Relaxed crystal structures

BiPdSbO6 (P312), relaxed in r2SCAN:
{"group": "P312", "cell": {"a": 5.242, "c": 4.997}, "sites": [["Bi", "1a", 0, 0, 0], ["Pd", "1d", "1/3", "2/3", 0.5], ["Sb", "1f", "2/3", "1/3", 0.5], ["O", "6l", -0.0006, 0.3642, 0.2809]]}

LaHfSbO6 (P312), relaxed in r2SCANh:
{"group": "P312", "cell": {"a": 5.382, "c": 5.147}, "sites": [["La", "1a", 0, 0, 0], ["Hf", "1d", "1/3", "2/3", 0.5], ["Sb", "1f", "2/3", "1/3", 0.5], ["O", "6l", 0.3752, 0.0139, 0.2858]]}

BiWSbO6 (C2), relaxed in r2SCAN:
{"group": "C2", "cell": {"a": 16.398, "b": 5.625, "c": 5.5, "beta": 90.14}, "sites": [["Bi", "4c", 0.1753, 0, 0.0167], ["W", "2a", 0, 0.564, 0], ["W", "2b", 0, 0.068, 0.5], ["Sb", "4c", 0.1728, 0.4667, 0.4847], ["O", "4c", 0.0111, 0.3583, 0.7524], ["O", "4c", 0.0102, 0.8651, 0.7466], ["O", "4c", 0.1123, 0.1374, 0.4582], ["O", "4c", 0.1096, 0.6367, 0.0417], ["O", "4c", 0.2446, 0.3138, 0.2363], ["O", "4c", 0.2559, 0.8105, 0.2627]]}

BiWSbO6 (C2), no spin, relaxed in r2SCAN:
{"group": "C2", "cell": {"a": 16.399, "b": 5.627, "c": 5.5, "beta": 90.13}, "sites": [["Bi", "4c", 0.1753, 0, 0.0161], ["W", "2a", 0, 0.5645, 0], ["W", "2b", 0, 0.0685, 0.5], ["Sb", "4c", 0.1729, 0.4668, 0.4853], ["O", "4c", 0.0097, 0.8657, 0.7468], ["O", "4c", 0.0105, 0.3588, 0.7523], ["O", "4c", 0.1097, 0.6371, 0.0396], ["O", "4c", 0.1124, 0.1379, 0.4601], ["O", "4c", 0.2441, 0.3109, 0.7378], ["O", "4c", 0.2446, 0.3141, 0.2368]]}
